Relaxed surfaces of Cu2CdSnTeSe3 (Cm)

Miller indices refer to the conventional cell with roughly a = 8.5 Å, b = 8.5 Å, c = 7.2 Å, beta = 125.3°. A slab's termination, or an adsorbate's site, needn't be the most stable one. Unless it was free, the lattice is the bulk crystal's, which may come from another functional.

A (001) slab (3 Cd, 6 Cu, 9 Se, 3 Sn and 3 Te atoms), relaxed in r2SCAN+rVV10 with the first 14 atoms held:
24
Lattice="5.8832 0 0 -0.0343 5.8831 0 0 0 31.6422" pbc="T T F"
Te 5.878 0.005 11.642
Se 2.881 2.985 11.558
Cu 1.493 1.602 12.944
Cu 4.255 4.381 12.944
Se 2.943 0.096 14.155
Se 5.77 2.939 14.155
Sn 4.393 1.482 15.727
Cd 1.337 4.52 15.68
Se 5.797 0.085 17.312
Te 2.877 2.988 17.396
Cu 1.289 1.481 18.698
Cu 4.375 4.586 18.698
Se 2.803 0.04 19.909
Se 5.825 3.08 19.909
Se 2.802 0.021 8.261
Se 0.187 2.861 8.266
Cu 4.423 4.385 8.26
Cd 4.345 1.537 9.848
Sn 1.476 4.386 9.903
Cd 4.325 1.552 21.507
Sn 1.408 4.449 21.54
Se 2.632 2.845 23.129
Cu 4.238 4.392 23.271
Te 0.106 0.188 23.359

A (001) slab (4 Cd, 8 Cu, 12 Se, 4 Sn and 4 Te atoms), relaxed in r2SCAN+rVV10 with the first 10 atoms held:
32
Lattice="5.8832 0 0 -0.0343 5.8831 0 0 0 37.3963" pbc="T T F"
Sn 4.393 1.482 15.727
Cd 1.337 4.52 15.68
Se 5.797 0.085 17.312
Te 2.877 2.988 17.396
Cu 1.289 1.481 18.698
Cu 4.375 4.586 18.698
Se 2.803 0.04 19.909
Se 5.825 3.08 19.909
Cd 4.254 1.62 21.434
Sn 1.392 4.465 21.481
Se 2.782 0.026 8.205
Se 0.182 2.882 8.211
Cu 4.41 4.399 8.205
Cd 4.337 1.546 9.768
Sn 1.463 4.401 9.863
Se 2.884 2.985 11.495
Te 5.852 0.029 11.59
Cu 1.485 1.619 12.884
Cu 4.239 4.39 12.885
Se 2.921 0.102 14.105
Se 5.764 2.96 14.105
Se 2.809 3.07 23.133
Te 5.784 0.094 23.199
Cu 1.403 1.689 24.497
Cu 4.172 4.475 24.526
Se 2.83 0.182 25.727
Se 5.709 3.038 25.726
Sn 4.32 1.558 27.336
Cd 1.321 4.541 27.353
Se 5.503 5.848 28.945
Cu 1.27 1.506 29.084
Te 3 3.171 29.177
